Relaxed point defects in S3WB (R3m)

Each is one defect in a periodic cell, named by the atoms that it adds and removes. Nearby atoms may have rearranged, and its site needn't be the most stable one. Unless it was free, the lattice is the bulk crystal's, which may come from another functional.

One interstitial B atom (B25S72W24, charge +1), loosely relaxed in r2SCAN+rVV10:
121
Lattice="9.3862 5.4191 0 9.3862 -5.4191 0 4.6931 -0.9032 -19.2808" pbc="T T T"
S 9.382 -3.612 -19.204
S 12.514 -3.612 -19.203
S 15.644 -3.612 -19.204
S 4.693 -0.901 -19.201
S 7.823 -0.904 -19.203
S 10.95 -0.903 -19.202
S 14.078 -0.901 -19.204
S 17.207 -0.902 -19.202
S 20.334 -0.903 -19.203
S 9.389 1.808 -19.204
S 12.513 1.811 -19.204
S 15.644 1.811 -19.203
W 10.944 -4.517 -17.628
W 14.08 -4.514 -17.624
W 6.258 -1.805 -17.623
W 9.386 -1.81 -17.623
W 12.514 -1.807 -17.624
W 15.642 -1.807 -17.624
W 18.771 -1.808 -17.623
W 7.826 0.901 -17.628
W 10.952 0.903 -17.624
W 14.078 0.909 -17.629
W 17.205 0.904 -17.623
W 12.514 3.615 -17.623
S 12.506 -3.617 -16.055
S 15.652 -3.616 -16.054
S 14.078 -0.891 -16.055
S 9.384 -3.613 -16.044
S 4.693 -0.902 -16.046
S 7.823 -0.902 -16.045
S 10.948 -0.902 -16.048
S 17.208 -0.901 -16.047
S 20.334 -0.901 -16.045
S 9.387 1.806 -16.046
S 12.515 1.81 -16.044
S 15.641 1.81 -16.046
B 14.08 -2.71 -13.382
S 14.08 -4.537 -13.008
S 12.501 -1.797 -13.01
S 15.658 -1.797 -13.01
S 10.923 -4.529 -12.898
S 6.266 -1.791 -12.89
S 9.399 -1.817 -12.887
S 18.76 -1.817 -12.886
S 7.85 0.889 -12.896
S 10.965 0.9 -12.889
S 14.078 0.932 -12.901
S 17.193 0.9 -12.891
S 12.508 3.629 -12.89
W 12.496 -5.397 -11.307
W 7.823 -2.714 -11.317
W 10.963 -2.742 -11.304
W 17.198 -2.742 -11.303
W 6.281 0.021 -11.306
W 9.412 -0.016 -11.315
W 12.545 0.006 -11.305
W 15.614 0.007 -11.305
W 18.75 -0.013 -11.316
W 10.953 2.706 -11.317
W 14.081 2.732 -11.322
W 14.078 -2.708 -11.204
S 10.94 -4.523 -9.733
S 6.265 -1.795 -9.737
S 9.395 -1.817 -9.735
S 12.502 -1.798 -9.695
S 15.66 -1.798 -9.694
S 18.767 -1.816 -9.736
S 4.696 0.884 -9.696
S 7.836 0.896 -9.733
S 10.963 0.902 -9.733
S 14.079 0.919 -9.731
S 17.197 0.902 -9.733
S 12.511 3.625 -9.737
S 7.823 -2.708 -6.491
S 10.952 -2.708 -6.49
S 14.08 -2.708 -6.485
S 3.13 0.002 -6.49
S 6.258 0.002 -6.49
S 9.387 0.001 -6.491
S 12.516 0.001 -6.49
S 15.644 0.001 -6.49
S 18.773 0.001 -6.491
S 7.822 2.711 -6.49
S 10.951 2.711 -6.491
S 14.08 2.711 -6.491
B 10.951 -4.517 -5.673
B 6.259 -1.807 -5.673
B 9.387 -1.807 -5.673
B 12.516 -1.807 -5.671
B 15.645 -1.807 -5.671
B 4.694 0.902 -5.671
B 7.823 0.902 -5.673
B 10.952 0.903 -5.673
B 14.08 0.903 -5.673
B 17.209 0.903 -5.673
B 9.387 3.612 -5.673
B 12.516 3.612 -5.673
B 10.951 -4.517 -3.976
B 6.258 -1.807 -3.976
B 9.387 -1.807 -3.977
B 12.515 -1.807 -3.975
B 15.645 -1.807 -3.975
B 4.694 0.902 -3.975
B 7.823 0.903 -3.976
B 10.951 0.902 -3.977
B 14.08 0.903 -3.976
B 17.209 0.902 -3.977
B 9.387 3.612 -3.977
B 12.516 3.612 -3.976
S 9.387 -3.616 -3.161
S 12.516 -3.616 -3.16
S 4.694 -0.907 -3.16
S 7.823 -0.906 -3.161
S 10.951 -0.906 -3.16
S 14.08 -0.906 -3.16
S 17.21 -0.906 -3.16
S 6.259 1.803 -3.16
S 9.387 1.804 -3.161
S 12.516 1.803 -3.161
S 15.645 1.803 -3.161
S 10.952 4.513 -3.161

One interstitial B atom (B25S72W24, charge +3), loosely relaxed in r2SCAN+rVV10:
121
Lattice="9.3862 5.4191 0 9.3862 -5.4191 0 4.6931 -0.9032 -19.2808" pbc="T T T"
S 9.378 -3.611 -19.156
S 12.509 -3.613 -19.159
S 15.639 -3.605 -19.152
S 4.692 -0.901 -19.164
S 7.821 -0.896 -19.162
S 10.949 -0.901 -19.165
S 14.082 -0.906 -19.154
S 20.329 -0.906 -19.153
S 9.386 1.815 -19.152
S 12.517 1.807 -19.159
S 15.648 1.808 -19.156
S 17.206 -0.9 -19.099
W 10.944 -4.514 -17.576
W 14.073 -4.518 -17.579
W 6.253 -1.8 -17.58
W 9.387 -1.8 -17.579
W 12.509 -1.804 -17.579
W 15.614 -1.822 -17.557
W 18.797 -1.822 -17.557
W 7.819 0.905 -17.575
W 10.951 0.901 -17.579
W 14.081 0.905 -17.576
W 17.206 0.939 -17.559
W 12.516 3.616 -17.579
S 9.397 -3.592 -15.992
S 12.51 -3.611 -16.004
S 15.633 -3.631 -15.992
S 4.691 -0.901 -16.004
S 7.82 -0.899 -16.002
S 10.948 -0.901 -16.004
S 14.055 -0.897 -15.992
S 17.206 -0.896 -15.976
S 20.355 -0.897 -15.992
S 9.392 1.789 -15.992
S 12.515 1.808 -16.003
S 15.628 1.828 -15.992
B 17.207 -0.899 -14.062
S 15.726 -1.762 -13.064
S 18.69 -1.76 -13.063
S 17.209 0.81 -13.067
S 10.968 -4.51 -12.951
S 7.824 0.887 -12.953
S 14.065 0.906 -12.951
S 14.08 -4.517 -12.938
S 6.26 -1.805 -12.939
S 9.387 -1.804 -12.94
S 12.514 -1.813 -12.941
S 10.955 0.901 -12.939
S 12.52 3.608 -12.94
W 12.513 -5.426 -11.367
W 7.825 -2.696 -11.359
W 10.948 -2.715 -11.368
W 14.068 -2.717 -11.36
W 17.209 -2.718 -11.387
W 6.266 0.002 -11.367
W 9.382 0.002 -11.367
W 12.517 -0.011 -11.367
W 15.639 0.002 -11.384
W 18.783 0.002 -11.386
W 10.965 2.701 -11.361
W 14.088 2.697 -11.367
S 10.947 -4.523 -9.788
S 14.078 -4.509 -9.785
S 6.268 -1.808 -9.782
S 9.38 -1.808 -9.782
S 12.519 -1.819 -9.783
S 15.649 -1.806 -9.81
S 18.771 -1.804 -9.811
S 7.825 0.912 -9.785
S 10.957 0.909 -9.784
S 14.085 0.892 -9.787
S 17.21 0.897 -9.812
S 12.515 3.601 -9.786
S 7.824 -2.705 -6.486
S 10.953 -2.707 -6.486
S 14.08 -2.707 -6.487
S 3.13 0.003 -6.486
S 6.26 0.003 -6.486
S 9.387 0.004 -6.486
S 12.517 0.004 -6.487
S 15.645 0.003 -6.488
S 18.774 0.003 -6.487
S 7.823 2.713 -6.487
S 10.953 2.712 -6.488
S 14.08 2.712 -6.486
B 10.951 -4.516 -5.677
B 6.259 -1.805 -5.678
B 9.388 -1.804 -5.678
B 12.517 -1.805 -5.679
B 15.645 -1.805 -5.677
B 4.694 0.904 -5.678
B 7.823 0.906 -5.676
B 10.953 0.905 -5.679
B 14.082 0.904 -5.677
B 17.21 0.904 -5.677
B 9.388 3.614 -5.677
B 12.517 3.613 -5.678
B 10.953 -4.515 -3.973
B 6.258 -1.806 -3.973
B 9.388 -1.806 -3.973
B 12.517 -1.805 -3.973
B 15.644 -1.806 -3.973
B 4.695 0.904 -3.973
B 7.823 0.904 -3.972
B 10.952 0.904 -3.973
B 14.08 0.904 -3.973
B 17.209 0.904 -3.973
B 9.388 3.613 -3.974
B 12.516 3.614 -3.973
S 9.388 -3.614 -3.165
S 12.517 -3.613 -3.166
S 4.694 -0.904 -3.166
S 7.824 -0.905 -3.166
S 10.953 -0.904 -3.166
S 14.08 -0.904 -3.165
S 17.209 -0.905 -3.165
S 6.259 1.805 -3.165
S 9.389 1.805 -3.165
S 12.516 1.804 -3.166
S 15.644 1.805 -3.165
S 10.953 4.515 -3.164

One interstitial B atom (B25S72W24, charge -1), loosely relaxed in r2SCAN+rVV10:
121
Lattice="9.3862 5.4191 0 9.3862 -5.4191 0 4.6931 -0.9032 -19.2808" pbc="T T T"
S 12.505 -3.621 -19.21
S 15.632 -3.62 -19.211
S 7.81 -0.908 -19.212
S 10.939 -0.912 -19.208
S 14.067 -0.912 -19.206
S 17.194 -0.908 -19.208
S 20.324 -0.908 -19.205
S 9.372 1.799 -19.21
S 12.502 1.799 -19.207
S 15.63 1.803 -19.21
S 18.759 1.802 -19.206
S 14.068 4.51 -19.21
W 10.939 -4.522 -17.632
W 14.069 -4.523 -17.633
W 6.246 -1.812 -17.633
W 9.373 -1.812 -17.632
W 12.504 -1.814 -17.632
W 15.632 -1.814 -17.632
W 18.759 -1.814 -17.633
W 7.809 0.896 -17.633
W 10.938 0.895 -17.633
W 14.067 0.896 -17.632
W 17.195 0.899 -17.632
W 12.503 3.606 -17.633
S 9.375 -3.616 -16.057
S 12.505 -3.617 -16.058
S 15.633 -3.617 -16.057
S 4.682 -0.908 -16.057
S 7.81 -0.907 -16.057
S 10.94 -0.908 -16.057
S 14.068 -0.907 -16.057
S 17.196 -0.906 -16.058
S 20.325 -0.908 -16.059
S 9.375 1.802 -16.058
S 12.503 1.801 -16.057
S 15.631 1.803 -16.057
S 11.01 -4.458 -13.016
S 14.153 -4.458 -13.001
S 6.314 -1.754 -12.983
S 18.829 -1.753 -12.99
S 9.432 -1.744 -12.996
S 12.582 -1.738 -13.002
S 15.703 -1.75 -12.989
S 7.881 0.957 -12.985
S 11.005 0.959 -12.983
S 14.136 0.961 -12.985
S 17.262 0.959 -12.991
S 12.574 3.656 -12.996
W 12.587 -5.364 -11.442
W 7.879 -2.657 -11.41
W 14.138 -2.655 -11.417
W 17.266 -2.659 -11.412
W 11.015 -2.642 -11.443
W 6.32 0.054 -11.409
W 9.443 0.051 -11.406
W 12.574 0.054 -11.41
W 15.698 0.052 -11.412
W 18.835 0.058 -11.42
W 11.01 2.764 -11.411
W 14.136 2.763 -11.406
S 11.05 -4.436 -9.903
S 14.137 -4.462 -9.836
S 6.317 -1.751 -9.823
S 9.452 -1.76 -9.832
S 12.571 -1.752 -9.837
S 15.698 -1.753 -9.828
S 18.828 -1.752 -9.838
S 7.88 0.958 -9.822
S 11.008 0.96 -9.825
S 14.136 0.959 -9.823
S 17.262 0.956 -9.838
S 12.571 3.68 -9.831
S 19.277 0.321 -7.39
S 7.766 -2.824 -6.374
S 14.031 -2.754 -6.382
S 10.977 -2.636 -6.438
S 6.242 -0.074 -6.381
S 3.212 -0.046 -6.443
S 9.319 -0.034 -6.396
S 12.455 0.002 -6.38
S 7.725 2.626 -6.351
S 14.032 2.646 -6.394
S 10.845 2.695 -6.376
S 15.526 -0.064 -6.347
B 18.305 -0.282 -6.025
B 10.956 -4.528 -5.875
B 6.223 -1.893 -5.574
B 9.334 -1.864 -5.614
B 15.562 -1.874 -5.551
B 12.477 -1.794 -5.578
B 4.698 0.832 -5.583
B 7.756 0.833 -5.555
B 10.877 0.887 -5.575
B 13.995 0.856 -5.552
B 12.458 3.566 -5.611
B 17.071 0.756 -5.51
B 9.222 3.549 -5.512
B 10.807 -4.614 -4.113
B 6.185 -1.878 -3.876
B 9.322 -1.872 -3.919
B 12.453 -1.846 -3.896
B 4.64 0.84 -3.899
B 7.755 0.827 -3.855
B 10.868 0.85 -3.876
B 13.994 0.858 -3.852
B 12.442 3.563 -3.916
B 15.566 -1.868 -3.849
B 17.068 0.838 -3.83
B 9.28 3.499 -3.833
S 9.327 -3.698 -3.155
S 12.391 -3.704 -3.204
S 10.866 4.479 -3.154
S 4.617 -0.958 -3.078
S 7.76 -0.99 -3.069
S 10.882 -0.97 -3.08
S 12.424 1.766 -3.064
S 13.997 -0.966 -3.037
S 17.111 -0.98 -3.005
S 6.177 1.735 -3.039
S 9.311 1.708 -3.003
S 15.537 1.763 -3

One interstitial B atom (B25S72W24, charge -3), loosely relaxed in r2SCAN+rVV10:
121
Lattice="9.3862 5.4191 0 9.3862 -5.4191 0 4.6931 -0.9032 -19.2808" pbc="T T T"
S 9.382 -3.581 -19.058
S 15.629 -3.582 -19.056
S 7.809 -0.87 -19.057
S 10.942 -0.868 -19.056
S 14.067 -0.868 -19.056
S 17.204 -0.87 -19.057
S 12.505 -3.592 -19.036
S 4.687 -0.866 -19.015
S 20.329 -0.87 -19.02
S 9.387 1.843 -19.041
S 12.503 1.834 -19.013
S 15.625 1.845 -19.043
W 6.249 -1.765 -17.452
W 9.375 -1.776 -17.475
W 12.505 -1.773 -17.466
W 15.635 -1.773 -17.476
W 18.765 -1.765 -17.454
W 7.805 0.934 -17.468
W 14.06 0.93 -17.451
W 17.207 0.933 -17.469
W 10.928 -4.49 -17.449
W 14.081 -4.487 -17.446
W 10.953 0.926 -17.448
W 12.507 3.643 -17.442
S 9.374 -3.572 -15.887
S 12.504 -3.581 -15.886
S 15.639 -3.57 -15.887
S 4.692 -0.868 -15.862
S 7.819 -0.869 -15.888
S 10.936 -0.879 -15.887
S 14.073 -0.877 -15.89
S 17.194 -0.87 -15.891
S 20.322 -0.869 -15.863
S 9.375 1.838 -15.889
S 12.507 1.831 -15.861
S 15.638 1.837 -15.891
S 10.948 -4.51 -12.912
S 14.077 -4.51 -12.912
S 6.256 -1.8 -12.911
S 9.384 -1.801 -12.91
S 12.512 -1.802 -12.91
S 15.642 -1.801 -12.91
S 18.77 -1.8 -12.911
S 7.82 0.908 -12.91
S 10.948 0.908 -12.912
S 14.076 0.909 -12.911
S 17.205 0.908 -12.909
S 12.512 3.62 -12.911
W 12.513 -5.413 -11.337
W 7.82 -2.706 -11.337
W 10.948 -2.708 -11.337
W 14.079 -2.709 -11.336
W 17.207 -2.709 -11.336
W 6.253 0.003 -11.336
W 9.386 0.001 -11.337
W 12.512 0.002 -11.337
W 15.639 0.002 -11.337
W 18.773 0.004 -11.336
W 10.947 2.71 -11.338
W 14.078 2.713 -11.339
S 10.95 -4.51 -9.758
S 14.077 -4.512 -9.758
S 6.255 -1.802 -9.76
S 9.384 -1.803 -9.761
S 12.512 -1.803 -9.76
S 15.641 -1.803 -9.761
S 18.772 -1.802 -9.76
S 7.821 0.905 -9.76
S 10.948 0.907 -9.76
S 14.075 0.909 -9.761
S 17.205 0.908 -9.76
S 12.513 3.618 -9.762
S 7.829 -2.713 -6.686
S 10.953 -2.732 -6.656
S 14.067 -2.745 -6.686
S 3.137 -0.028 -6.656
S 6.263 -0.021 -6.655
S 9.396 -0.022 -6.654
S 12.522 -0.028 -6.657
S 15.641 -0.02 -6.686
S 18.79 -0.02 -6.686
S 7.83 2.676 -6.682
S 10.979 2.674 -6.687
S 14.091 2.687 -6.657
B 15.647 -1.832 -5.86
B 17.215 0.884 -5.866
B 9.402 3.585 -5.862
B 10.953 -4.546 -5.84
B 6.269 -1.834 -5.842
B 9.39 -1.834 -5.841
B 12.524 -1.839 -5.843
B 4.698 0.882 -5.841
B 7.83 0.884 -5.838
B 10.962 0.88 -5.842
B 14.092 0.873 -5.841
B 12.522 3.581 -5.843
B 15.741 -1.777 -4.182
B 17.214 0.762 -4.188
B 9.308 3.64 -4.185
B 10.949 -4.55 -4.143
B 6.264 -1.858 -4.145
B 9.395 -1.86 -4.144
B 12.541 -1.822 -4.146
B 4.721 0.889 -4.144
B 7.83 0.889 -4.141
B 10.939 0.887 -4.145
B 14.097 0.871 -4.144
B 12.505 3.598 -4.147
B 17.217 -0.935 -3.661
S 9.377 -3.664 -3.361
S 14.111 -0.936 -3.362
S 6.273 1.803 -3.36
S 9.389 1.801 -3.361
S 15.667 1.757 -3.361
S 10.937 4.481 -3.362
S 12.529 -3.637 -3.338
S 4.702 -0.933 -3.343
S 7.83 -0.941 -3.337
S 10.959 -0.934 -3.343
S 12.517 1.782 -3.339
S 17.233 -0.916 -1.814

One interstitial B atom (B25S72W24, charge +2, atomic moments summing to 0.8 μB), loosely relaxed in r2SCAN+rVV10:
121
Lattice="9.3862 5.4191 0 9.3862 -5.4191 0 4.6931 -0.9032 -19.2808" pbc="T T T"
S 9.378 -3.611 -19.152
S 12.51 -3.612 -19.157
S 4.691 -0.899 -19.161
S 7.82 -0.893 -19.158
S 10.949 -0.899 -19.161
S 14.083 -0.905 -19.15
S 12.515 1.808 -19.157
S 15.647 1.808 -19.152
S 15.64 -3.601 -19.15
S 17.205 -0.899 -19.104
S 20.327 -0.905 -19.15
S 9.385 1.819 -19.149
W 10.946 -4.514 -17.573
W 14.075 -4.516 -17.576
W 6.254 -1.799 -17.577
W 9.386 -1.8 -17.577
W 12.509 -1.805 -17.576
W 15.618 -1.817 -17.551
W 18.792 -1.817 -17.551
W 7.819 0.909 -17.571
W 10.949 0.902 -17.577
W 14.078 0.905 -17.573
W 17.205 0.936 -17.555
W 12.516 3.615 -17.577
S 9.398 -3.591 -15.99
S 12.512 -3.61 -16
S 15.633 -3.63 -15.988
S 4.691 -0.899 -16.002
S 7.82 -0.898 -16
S 10.948 -0.9 -16.002
S 14.054 -0.895 -15.989
S 17.205 -0.893 -15.974
S 20.356 -0.895 -15.989
S 9.391 1.79 -15.988
S 12.513 1.81 -15.999
S 15.626 1.829 -15.99
B 17.207 -0.901 -14.051
S 15.721 -1.768 -13.061
S 18.696 -1.767 -13.061
S 17.209 0.815 -13.065
S 7.825 0.883 -12.952
S 10.966 -4.511 -12.95
S 14.078 -4.518 -12.942
S 6.261 -1.803 -12.946
S 9.386 -1.805 -12.945
S 12.51 -1.813 -12.946
S 10.957 0.901 -12.943
S 14.066 0.909 -12.95
S 12.523 3.608 -12.946
W 12.513 -5.429 -11.369
W 7.823 -2.697 -11.361
W 10.943 -2.714 -11.369
W 14.065 -2.718 -11.362
W 17.21 -2.726 -11.388
W 6.26 0.002 -11.369
W 9.391 -0.001 -11.37
W 12.521 -0.015 -11.369
W 15.633 -0.001 -11.386
W 18.784 0 -11.387
W 10.969 2.7 -11.363
W 14.093 2.706 -11.369
S 10.949 -4.521 -9.789
S 14.074 -4.511 -9.784
S 6.269 -1.805 -9.78
S 9.379 -1.806 -9.781
S 12.516 -1.819 -9.782
S 15.648 -1.807 -9.814
S 18.772 -1.807 -9.815
S 7.826 0.906 -9.786
S 10.962 0.908 -9.785
S 14.082 0.9 -9.788
S 17.209 0.897 -9.817
S 12.517 3.601 -9.783
S 7.824 -2.707 -6.494
S 10.952 -2.707 -6.494
S 14.081 -2.707 -6.495
S 3.13 0.002 -6.494
S 6.259 0.003 -6.494
S 9.388 0.003 -6.494
S 12.517 0.003 -6.495
S 15.645 0.003 -6.494
S 18.774 0.003 -6.493
S 7.823 2.712 -6.493
S 10.952 2.712 -6.495
S 14.081 2.712 -6.494
B 10.952 -4.516 -5.676
B 6.26 -1.806 -5.677
B 9.388 -1.805 -5.677
B 12.517 -1.806 -5.677
B 15.645 -1.806 -5.676
B 4.695 0.904 -5.677
B 7.824 0.904 -5.676
B 10.953 0.904 -5.677
B 14.081 0.904 -5.677
B 17.21 0.904 -5.676
B 9.388 3.613 -5.676
B 12.517 3.613 -5.677
B 10.952 -4.515 -3.977
B 6.259 -1.806 -3.977
B 9.388 -1.806 -3.977
B 12.516 -1.806 -3.977
B 15.645 -1.806 -3.977
B 4.695 0.904 -3.977
B 7.823 0.904 -3.977
B 10.952 0.904 -3.977
B 14.081 0.904 -3.977
B 17.209 0.904 -3.977
B 9.388 3.613 -3.977
B 12.516 3.613 -3.977
S 9.388 -3.614 -3.16
S 12.517 -3.614 -3.16
S 4.695 -0.905 -3.16
S 7.824 -0.905 -3.16
S 10.953 -0.904 -3.16
S 14.08 -0.904 -3.16
S 17.21 -0.905 -3.16
S 6.259 1.805 -3.16
S 9.388 1.804 -3.16
S 12.517 1.804 -3.16
S 15.645 1.805 -3.16
S 10.953 4.514 -3.16

One interstitial B atom (B25S72W24, charge -2, atomic moments summing to 0.7 μB), loosely relaxed in r2SCAN+rVV10:
121
Lattice="9.3862 5.4191 0 9.3862 -5.4191 0 4.6931 -0.9032 -19.2808" pbc="T T T"
S 12.507 -3.641 -19.063
S 15.635 -3.633 -19.064
S 7.811 -0.924 -19.062
S 10.942 -0.918 -19.064
S 14.07 -0.917 -19.061
S 17.205 -0.924 -19.062
S 18.767 1.785 -19.064
S 4.701 -0.927 -19.015
S 20.319 -0.927 -19.018
S 9.383 1.791 -19.048
S 12.508 1.768 -19.006
S 15.633 1.791 -19.045
W 10.941 -4.535 -17.469
W 14.073 -4.533 -17.468
W 6.261 -1.821 -17.451
W 9.378 -1.828 -17.482
W 12.506 -1.826 -17.48
W 15.635 -1.825 -17.483
W 18.756 -1.825 -17.454
W 7.809 0.878 -17.477
W 10.944 0.874 -17.455
W 14.071 0.877 -17.454
W 17.206 0.876 -17.476
W 12.51 3.589 -17.449
S 9.378 -3.627 -15.901
S 12.507 -3.63 -15.901
S 15.637 -3.627 -15.902
S 4.692 -0.914 -15.88
S 7.826 -0.919 -15.894
S 10.94 -0.933 -15.898
S 14.071 -0.933 -15.899
S 17.19 -0.921 -15.895
S 20.323 -0.916 -15.882
S 9.371 1.784 -15.892
S 12.506 1.779 -15.873
S 15.644 1.785 -15.892
S 10.948 -4.514 -12.903
S 14.077 -4.513 -12.903
S 6.256 -1.804 -12.903
S 9.383 -1.806 -12.903
S 12.512 -1.806 -12.903
S 15.642 -1.805 -12.902
S 18.77 -1.804 -12.902
S 7.819 0.905 -12.902
S 10.947 0.904 -12.903
S 14.076 0.905 -12.903
S 17.206 0.904 -12.901
S 12.512 3.616 -12.903
W 12.514 -5.418 -11.33
W 7.819 -2.71 -11.329
W 10.949 -2.71 -11.331
W 14.077 -2.709 -11.329
W 17.207 -2.711 -11.329
W 6.256 0 -11.33
W 9.385 -0.003 -11.331
W 12.512 -0.001 -11.331
W 15.64 0 -11.329
W 18.772 0 -11.329
W 10.95 2.707 -11.33
W 14.077 2.71 -11.331
S 10.95 -4.513 -9.753
S 14.078 -4.514 -9.753
S 6.255 -1.804 -9.754
S 9.385 -1.805 -9.753
S 12.512 -1.804 -9.753
S 15.642 -1.805 -9.753
S 18.772 -1.805 -9.753
S 7.822 0.903 -9.753
S 10.948 0.904 -9.753
S 14.074 0.906 -9.754
S 17.206 0.905 -9.753
S 12.513 3.615 -9.753
S 7.829 -2.661 -6.702
S 10.956 -2.697 -6.655
S 14.069 -2.704 -6.675
S 3.139 0.01 -6.652
S 6.262 0.021 -6.653
S 9.398 0.02 -6.652
S 12.518 0.011 -6.653
S 15.64 0.017 -6.687
S 18.79 0.017 -6.686
S 7.83 2.716 -6.677
S 10.973 2.717 -6.669
S 14.087 2.724 -6.655
B 15.651 -1.795 -5.86
B 17.215 0.939 -5.89
B 9.391 3.626 -5.854
B 10.955 -4.51 -5.841
B 6.27 -1.791 -5.846
B 9.389 -1.792 -5.846
B 12.522 -1.799 -5.838
B 4.699 0.92 -5.836
B 7.83 0.92 -5.836
B 10.96 0.92 -5.834
B 14.09 0.91 -5.842
B 12.523 3.621 -5.835
B 15.734 -1.762 -4.174
B 17.216 0.834 -4.217
B 9.31 3.659 -4.166
B 10.947 -4.511 -4.143
B 6.264 -1.816 -4.149
B 9.395 -1.817 -4.148
B 12.534 -1.785 -4.142
B 4.716 0.925 -4.139
B 7.83 0.922 -4.138
B 10.944 0.924 -4.138
B 14.099 0.907 -4.144
B 12.511 3.634 -4.139
B 17.209 -0.843 -3.667
S 9.373 -3.621 -3.373
S 14.106 -0.902 -3.356
S 6.274 1.838 -3.351
S 15.672 1.8 -3.374
S 10.94 4.519 -3.351
S 12.525 -3.601 -3.333
S 4.705 -0.893 -3.337
S 7.83 -0.903 -3.337
S 10.955 -0.895 -3.337
S 9.386 1.837 -3.348
S 12.522 1.818 -3.332
S 17.198 -0.816 -1.863

One interstitial S atom (B24S73W24, charge +2), loosely relaxed in r2SCAN+rVV10:
121
Lattice="9.3862 5.4191 0 9.3862 -5.4191 0 4.6931 -0.9032 -19.2808" pbc="T T T"
S 9.382 -3.612 -19.193
S 12.51 -3.611 -19.193
S 15.64 -3.611 -19.193
S 4.688 -0.901 -19.194
S 7.817 -0.902 -19.193
S 10.945 -0.902 -19.194
S 14.075 -0.901 -19.193
S 17.203 -0.901 -19.194
S 20.332 -0.901 -19.193
S 9.38 1.808 -19.193
S 12.51 1.808 -19.193
S 15.638 1.807 -19.193
W 10.946 -4.513 -17.615
W 14.075 -4.513 -17.617
W 6.252 -1.804 -17.617
W 9.382 -1.804 -17.617
W 12.51 -1.802 -17.617
W 15.639 -1.803 -17.617
W 18.767 -1.803 -17.617
W 7.817 0.905 -17.616
W 10.944 0.906 -17.617
W 14.074 0.906 -17.615
W 17.203 0.905 -17.617
W 12.51 3.617 -17.617
S 9.381 -3.612 -16.041
S 12.513 -3.609 -16.044
S 15.639 -3.61 -16.041
S 4.688 -0.902 -16.041
S 7.817 -0.905 -16.043
S 10.946 -0.902 -16.041
S 14.076 -0.902 -16.042
S 17.203 -0.902 -16.04
S 20.331 -0.902 -16.042
S 9.381 1.81 -16.042
S 12.507 1.81 -16.044
S 15.64 1.807 -16.041
S 11.076 -4.446 -12.993
S 7.823 0.764 -12.995
S 13.955 0.974 -12.992
S 14.112 -4.52 -12.912
S 6.242 -1.831 -12.914
S 9.404 -1.831 -12.914
S 12.528 -1.779 -12.912
S 15.592 -1.835 -12.884
S 18.827 -1.836 -12.883
S 10.92 0.898 -12.912
S 17.209 0.961 -12.888
S 12.505 3.641 -12.911
W 12.553 -5.386 -11.326
W 7.823 -2.669 -11.324
W 10.997 -2.691 -11.328
W 14.046 -2.73 -11.32
W 6.268 -0.047 -11.326
W 9.375 -0.045 -11.326
W 12.478 0.034 -11.327
W 15.342 0.176 -11.31
W 19.077 0.175 -11.309
W 7.825 2.357 -11.307
W 10.987 2.688 -11.318
W 14.035 2.728 -11.328
S 17.209 -0.9 -11.165
S 11.101 -4.43 -9.653
S 15.553 -1.86 -9.694
S 6.235 -1.83 -9.739
S 9.412 -1.83 -9.739
S 12.517 -1.774 -9.739
S 4.728 0.888 -9.736
S 10.919 0.885 -9.736
S 13.931 0.989 -9.653
S 17.209 1.004 -9.695
S 9.483 3.558 -9.693
S 12.516 3.646 -9.738
S 7.823 0.733 -9.648
S 7.825 -2.712 -6.497
S 10.955 -2.709 -6.495
S 14.085 -2.708 -6.498
S 3.134 0 -6.494
S 6.261 -0.002 -6.495
S 9.39 -0.002 -6.494
S 12.517 0 -6.494
S 15.647 0 -6.494
S 18.776 0 -6.495
S 7.825 2.709 -6.495
S 10.952 2.711 -6.498
S 14.082 2.71 -6.494
B 10.956 -4.518 -5.678
B 6.261 -1.81 -5.679
B 9.39 -1.81 -5.679
B 12.519 -1.808 -5.681
B 15.647 -1.809 -5.68
B 4.698 0.901 -5.681
B 7.826 0.899 -5.678
B 10.953 0.901 -5.681
B 14.082 0.902 -5.678
B 17.212 0.901 -5.679
B 9.39 3.61 -5.68
B 12.519 3.611 -5.681
B 10.954 -4.519 -3.98
B 6.263 -1.81 -3.98
B 9.388 -1.81 -3.98
B 12.52 -1.81 -3.981
B 15.647 -1.81 -3.98
B 4.697 0.903 -3.981
B 7.826 0.9 -3.98
B 10.954 0.903 -3.981
B 14.083 0.9 -3.979
B 17.212 0.901 -3.98
B 9.39 3.61 -3.98
B 12.517 3.609 -3.981
S 9.39 -3.618 -3.166
S 12.519 -3.617 -3.167
S 4.697 -0.908 -3.172
S 7.826 -0.908 -3.166
S 10.955 -0.908 -3.172
S 14.084 -0.908 -3.167
S 17.212 -0.908 -3.169
S 6.262 1.802 -3.167
S 9.39 1.802 -3.167
S 12.518 1.802 -3.168
S 15.648 1.802 -3.167
S 10.954 4.511 -3.167
